Relaxed surfaces of NiCd (Fd-3m)

Miller indices refer to the conventional cell with roughly a = 11.4 Å. A slab's termination, or an adsorbate's site, needn't be the most stable one. Unless it was free, the lattice is the bulk crystal's, which may come from another functional.

A (111) slab (24 Cd and 24 Ni atoms), relaxed in RPBE with the first 24 atoms held:
48
Lattice="8.2166 0 0 -4.1083 7.1158 0 0 0 27.2881" pbc="T T F"
Ni 6.162 1.186 6.072
Cd -2.054 3.878 6.439
Cd -3.831 6.956 6.439
Cd -0.278 6.956 6.439
Ni -0.77 1.927 7.978
Ni 4.878 1.927 7.978
Ni 2.054 6.819 7.978
Cd 2.054 1.687 8.056
Cd 0.434 4.493 8.056
Cd 3.674 4.493 8.056
Ni -2.054 5.93 8.519
Ni -2.054 3.576 9.305
Ni -4.093 7.107 9.305
Ni -0.016 7.107 9.305
Ni 6.162 1.186 10.031
Cd 0.403 2.605 10.462
Cd 3.705 2.605 10.462
Cd 2.054 5.464 10.462
Ni 2.054 0.299 10.658
Ni -0.768 5.187 10.658
Ni 4.876 5.187 10.658
Cd 4.511 0.233 12.139
Cd 7.814 0.233 12.139
Cd 6.162 3.093 12.139
Ni -2.054 5.93 12.653
Cd 2.054 1.65 13.143
Cd 0.402 4.512 13.143
Cd 3.706 4.512 13.143
Ni -2.054 4.441 14.648
Ni -3.343 6.674 14.648
Ni -0.765 6.674 14.648
Cd -0.408 2.137 14.85
Cd 4.516 2.137 14.85
Cd 2.054 6.4 14.85
Ni 2.054 3.558 15.201
Ni 2.054 1.176 15.993
Ni -0.009 4.749 15.993
Ni 4.117 4.749 15.993
Ni -2.054 5.93 16.739
Cd 4.566 0.264 17.268
Cd 7.759 0.264 17.268
Ni 0.796 2.831 17.307
Ni 3.312 2.831 17.307
Cd 6.162 3.03 17.268
Ni 2.054 5.011 17.307
Cd 2.054 0.89 18.783
Cd -0.256 4.892 18.783
Cd 4.365 4.892 18.783

A (111) slab with H added as an adsorbate (24 Cd, 1 H and 24 Ni atoms), relaxed in RPBE with the first 24 atoms held:
49
Lattice="8.2166 0 0 -4.1083 7.1158 0 0 0 27.2881" pbc="T T F"
Ni 6.162 1.186 6.072
Cd -2.054 3.878 6.439
Cd -3.831 6.956 6.439
Cd -0.278 6.956 6.439
Ni -0.77 1.927 7.978
Ni 4.878 1.927 7.978
Ni 2.054 6.819 7.978
Cd 2.054 1.687 8.056
Cd 0.434 4.493 8.056
Cd 3.674 4.493 8.056
Ni -2.054 5.93 8.519
Ni -2.054 3.576 9.305
Ni -4.093 7.107 9.305
Ni -0.016 7.107 9.305
Ni 6.162 1.186 10.031
Cd 0.403 2.605 10.462
Cd 3.705 2.605 10.462
Cd 2.054 5.464 10.462
Ni 2.054 0.299 10.658
Ni -0.768 5.187 10.658
Ni 4.876 5.187 10.658
Cd 4.511 0.233 12.139
Cd 7.814 0.233 12.139
Cd 6.162 3.093 12.139
Ni -2.054 5.93 12.65
Cd 2.054 1.654 13.134
Cd 0.406 4.51 13.134
Cd 3.703 4.51 13.134
Ni -2.054 4.436 14.635
Ni -3.348 6.677 14.635
Ni -0.76 6.677 14.635
Cd -0.4 2.141 14.845
Cd 4.508 2.141 14.845
Cd 2.054 6.391 14.845
Ni 2.054 3.558 15.203
Ni 2.054 1.179 15.976
Ni -0.006 4.747 15.976
Ni 4.114 4.747 15.976
Ni -2.054 5.93 16.689
Cd 4.589 0.277 17.258
Cd 7.736 0.277 17.258
Cd 6.162 3.003 17.258
Ni 0.784 2.824 17.36
Ni 3.325 2.824 17.36
Ni 2.054 5.025 17.36
H 2.054 3.558 18.211
Cd 2.054 0.777 18.757
Cd -0.354 4.948 18.757
Cd 4.462 4.948 18.757

A (111) slab with H added as an adsorbate (24 Cd, 1 H and 24 Ni atoms), relaxed in RPBE with the first 24 atoms held:
49
Lattice="8.2166 0 0 -4.1083 7.1158 0 0 0 27.2881" pbc="T T F"
Cd 2.054 0.878 5.999
Cd -0.267 4.898 5.999
Cd 4.375 4.898 5.999
Cd 4.566 0.265 7.528
Cd 7.758 0.265 7.528
Ni 0.791 2.829 7.463
Ni 3.317 2.829 7.463
Cd 6.162 3.029 7.528
Ni 2.054 5.016 7.463
Ni -2.054 5.93 8.051
Ni 2.054 1.173 8.784
Ni -0.012 4.751 8.784
Ni 4.12 4.751 8.784
Ni 2.054 3.558 9.522
Cd -0.403 2.139 9.952
Cd 4.511 2.139 9.952
Cd 2.054 6.395 9.952
Ni -2.054 4.444 10.149
Ni -3.34 6.672 10.149
Ni -0.768 6.672 10.149
Cd 2.054 1.651 11.63
Cd 0.403 4.511 11.63
Cd 3.705 4.511 11.63
Ni -2.054 5.93 12.139
Cd 4.514 0.228 12.623
Cd 7.819 0.23 12.623
Cd 6.168 3.093 12.623
Ni 2.059 0.292 14.137
Ni 4.885 5.187 14.137
Ni -0.781 5.195 14.153
Cd 0.418 2.615 14.302
Cd 3.698 2.609 14.307
Cd 2.053 5.446 14.302
Ni 6.169 1.182 14.676
Ni 4.093 0 15.468
Ni -2.062 3.571 15.468
Ni -4.09 7.105 15.466
Ni -2.062 5.934 16.327
Cd 2.07 1.683 16.713
Ni -0.76 1.932 16.744
Cd 0.435 4.493 16.716
Cd 3.686 4.482 16.713
Ni 2.055 6.808 16.744
Ni 4.926 1.9 16.79
Cd -2.063 3.845 18.333
Cd -3.764 6.917 18.329
Cd -0.253 6.979 18.333
Ni 6.276 1.12 18.688
H 7.247 0.56 19.757

A (111) slab with H added as an adsorbate (24 Cd, 1 H and 24 Ni atoms), relaxed in RPBE with the first 24 atoms held:
49
Lattice="8.2166 0 0 -4.1083 7.1158 0 0 0 27.2881" pbc="T T F"
Cd 2.054 0.878 5.999
Cd -0.267 4.898 5.999
Cd 4.375 4.898 5.999
Cd 4.566 0.265 7.528
Cd 7.758 0.265 7.528
Ni 0.791 2.829 7.463
Ni 3.317 2.829 7.463
Cd 6.162 3.029 7.528
Ni 2.054 5.016 7.463
Ni -2.054 5.93 8.051
Ni 2.054 1.173 8.784
Ni -0.012 4.751 8.784
Ni 4.12 4.751 8.784
Ni 2.054 3.558 9.522
Cd -0.403 2.139 9.952
Cd 4.511 2.139 9.952
Cd 2.054 6.395 9.952
Ni -2.054 4.444 10.149
Ni -3.34 6.672 10.149
Ni -0.768 6.672 10.149
Cd 2.054 1.651 11.63
Cd 0.403 4.511 11.63
Cd 3.705 4.511 11.63
Ni -2.054 5.93 12.139
Cd 4.507 0.232 12.624
Cd 7.817 0.231 12.626
Cd 6.161 3.097 12.624
Ni 2.053 0.289 14.147
Ni -0.774 5.191 14.137
Ni 4.884 5.194 14.147
Cd 0.42 2.615 14.304
Cd 3.693 2.612 14.308
Cd 2.054 5.445 14.304
Ni 6.161 1.187 14.678
Ni -2.048 3.573 15.466
Ni -4.097 7.109 15.471
Ni -0.01 7.103 15.466
Ni -2.05 5.928 16.326
Cd 2.05 1.682 16.717
Cd 0.429 4.496 16.726
Cd 3.677 4.5 16.717
Ni -0.787 1.916 16.761
Ni 4.872 1.931 16.752
Ni 2.055 6.839 16.761
Cd -2.053 3.878 18.348
Cd -3.867 6.976 18.328
Cd -0.276 6.955 18.348
Ni 6.079 1.234 18.689
H 5.416 1.617 19.973

A (111) slab with S added as an adsorbate (24 Cd, 24 Ni and 1 S atoms), relaxed in RPBE with the first 24 atoms held:
49
Lattice="8.2166 0 0 -4.1083 7.1158 0 0 0 27.2881" pbc="T T F"
Ni 6.162 1.186 6.072
Cd -2.054 3.878 6.439
Cd -3.831 6.956 6.439
Cd -0.278 6.956 6.439
Ni -0.77 1.927 7.978
Ni 4.878 1.927 7.978
Ni 2.054 6.819 7.978
Cd 2.054 1.687 8.056
Cd 0.434 4.493 8.056
Cd 3.674 4.493 8.056
Ni -2.054 5.93 8.519
Ni -2.054 3.576 9.305
Ni -4.093 7.107 9.305
Ni -0.016 7.107 9.305
Ni 6.162 1.186 10.031
Cd 0.403 2.605 10.462
Cd 3.705 2.605 10.462
Cd 2.054 5.464 10.462
Ni 2.054 0.299 10.658
Ni -0.768 5.187 10.658
Ni 4.876 5.187 10.658
Cd 4.511 0.233 12.139
Cd 7.814 0.233 12.139
Cd 6.162 3.093 12.139
Ni -2.054 5.93 12.65
Cd 2.054 1.654 13.154
Cd 0.405 4.51 13.154
Cd 3.703 4.51 13.154
Ni -2.054 4.434 14.635
Ni -3.349 6.678 14.635
Ni -0.759 6.678 14.635
Cd -0.399 2.142 14.857
Cd 4.507 2.142 14.857
Cd 2.054 6.39 14.857
Ni 2.054 3.558 15.223
Ni 2.054 1.165 16.03
Ni -0.018 4.754 16.03
Ni 4.126 4.754 16.03
Ni -2.054 5.93 16.635
Cd 4.538 0.248 17.257
Cd 7.787 0.248 17.257
Ni 0.799 2.833 17.33
Ni 3.31 2.833 17.33
Cd 6.162 3.062 17.257
Ni 2.054 5.008 17.33
Cd 2.054 1.002 18.909
Cd -0.159 4.836 18.909
Cd 4.267 4.836 18.909
S -2.054 5.93 20.286

A (111) slab with S added as an adsorbate (24 Cd, 24 Ni and 1 S atoms), relaxed in RPBE with the first 24 atoms held:
49
Lattice="8.2166 0 0 -4.1083 7.1158 0 0 0 27.2881" pbc="T T F"
Cd 2.054 0.878 5.999
Cd -0.267 4.898 5.999
Cd 4.375 4.898 5.999
Cd 4.566 0.265 7.528
Cd 7.758 0.265 7.528
Ni 0.791 2.829 7.463
Ni 3.317 2.829 7.463
Cd 6.162 3.029 7.528
Ni 2.054 5.016 7.463
Ni -2.054 5.93 8.051
Ni 2.054 1.173 8.784
Ni -0.012 4.751 8.784
Ni 4.12 4.751 8.784
Ni 2.054 3.558 9.522
Cd -0.403 2.139 9.952
Cd 4.511 2.139 9.952
Cd 2.054 6.395 9.952
Ni -2.054 4.444 10.149
Ni -3.34 6.672 10.149
Ni -0.768 6.672 10.149
Cd 2.054 1.651 11.63
Cd 0.403 4.511 11.63
Cd 3.705 4.511 11.63
Ni -2.054 5.93 12.139
Cd 4.505 0.23 12.625
Cd 7.818 0.23 12.626
Cd 6.161 3.1 12.625
Ni 2.046 0.292 14.146
Ni -0.784 5.197 14.149
Ni 4.879 5.198 14.146
Cd 0.397 2.611 14.322
Cd 3.675 2.622 14.294
Cd 2.045 5.467 14.322
Ni 6.16 1.187 14.665
Ni 4.091 0.001 15.463
Ni 6.153 3.572 15.463
Ni -4.101 7.112 15.489
Ni -2.061 5.934 16.339
Cd 2.038 1.693 16.713
Ni 4.883 1.925 16.74
Cd 0.418 4.502 16.724
Cd 3.661 4.505 16.713
Ni -0.803 1.921 16.778
Ni 2.043 6.851 16.778
Cd -2.083 3.859 18.315
Cd -0.275 6.99 18.315
Cd -3.675 6.865 18.406
Ni 6.166 1.184 18.74
S 7.295 0.532 20.345

A (111) slab with S added as an adsorbate (24 Cd, 24 Ni and 1 S atoms), relaxed in RPBE with the first 24 atoms held:
49
Lattice="8.2166 0 0 -4.1083 7.1158 0 0 0 27.2881" pbc="T T F"
Cd 2.054 0.878 5.999
Cd -0.267 4.898 5.999
Cd 4.375 4.898 5.999
Cd 4.566 0.265 7.528
Cd 7.758 0.265 7.528
Ni 0.791 2.829 7.463
Ni 3.317 2.829 7.463
Cd 6.162 3.029 7.528
Ni 2.054 5.016 7.463
Ni -2.054 5.93 8.051
Ni 2.054 1.173 8.784
Ni -0.012 4.751 8.784
Ni 4.12 4.751 8.784
Ni 2.054 3.558 9.522
Cd -0.403 2.139 9.952
Cd 4.511 2.139 9.952
Cd 2.054 6.395 9.952
Ni -2.054 4.444 10.149
Ni -3.34 6.672 10.149
Ni -0.768 6.672 10.149
Cd 2.054 1.651 11.63
Cd 0.403 4.511 11.63
Cd 3.705 4.511 11.63
Ni -2.054 5.93 12.139
Cd 4.513 0.234 12.641
Cd 7.812 0.234 12.641
Cd 6.162 3.09 12.641
Ni 2.054 0.307 14.123
Ni -0.762 5.184 14.123
Ni 4.87 5.184 14.123
Cd 0.397 2.601 14.344
Cd 3.711 2.601 14.344
Cd 2.054 5.471 14.344
Ni 6.162 1.186 14.719
Ni -2.054 3.579 15.506
Ni -4.09 7.105 15.506
Ni -0.018 7.105 15.506
Ni -2.054 5.93 16.136
Cd 2.054 1.666 16.724
Cd 0.416 4.504 16.724
Cd 3.693 4.504 16.724
Ni -0.774 1.925 16.827
Ni 4.882 1.925 16.827
Ni 2.054 6.824 16.827
Cd -2.054 3.807 18.456
Cd -3.892 6.991 18.456
Cd -0.216 6.991 18.456
Ni 6.162 1.186 18.745
S -2.054 5.93 19.869

A (111) slab with S added as an adsorbate (24 Cd, 24 Ni and 1 S atoms), relaxed in RPBE with the first 24 atoms held:
49
Lattice="8.2166 0 0 -4.1083 7.1158 0 0 0 27.2881" pbc="T T F"
Cd 2.054 0.878 5.999
Cd -0.267 4.898 5.999
Cd 4.375 4.898 5.999
Cd 4.566 0.265 7.528
Cd 7.758 0.265 7.528
Ni 0.791 2.829 7.463
Ni 3.317 2.829 7.463
Cd 6.162 3.029 7.528
Ni 2.054 5.016 7.463
Ni -2.054 5.93 8.051
Ni 2.054 1.173 8.784
Ni -0.012 4.751 8.784
Ni 4.12 4.751 8.784
Ni 2.054 3.558 9.522
Cd -0.403 2.139 9.952
Cd 4.511 2.139 9.952
Cd 2.054 6.395 9.952
Ni -2.054 4.444 10.149
Ni -3.34 6.672 10.149
Ni -0.768 6.672 10.149
Cd 2.054 1.651 11.63
Cd 0.403 4.511 11.63
Cd 3.705 4.511 11.63
Ni -2.054 5.93 12.139
Cd 4.505 0.229 12.624
Cd 7.82 0.229 12.624
Cd 6.162 3.1 12.624
Ni 2.054 0.285 14.152
Ni -0.781 5.195 14.152
Ni 4.889 5.195 14.152
Cd 0.421 2.615 14.298
Cd 3.687 2.615 14.298
Cd 2.054 5.444 14.298
Ni 6.162 1.186 14.661
Ni -2.054 3.575 15.468
Ni -4.094 7.107 15.468
Ni -0.015 7.107 15.468
Ni -2.054 5.93 16.407
Cd 2.054 1.675 16.713
Ni -0.777 1.923 16.735
Ni 4.885 1.923 16.735
Cd 0.423 4.499 16.713
Cd 3.685 4.499 16.713
Ni 2.054 6.827 16.735
Cd -2.054 3.857 18.349
Cd -3.849 6.966 18.349
Cd -0.259 6.966 18.349
Ni 6.162 1.186 18.678
S 6.162 1.186 20.681
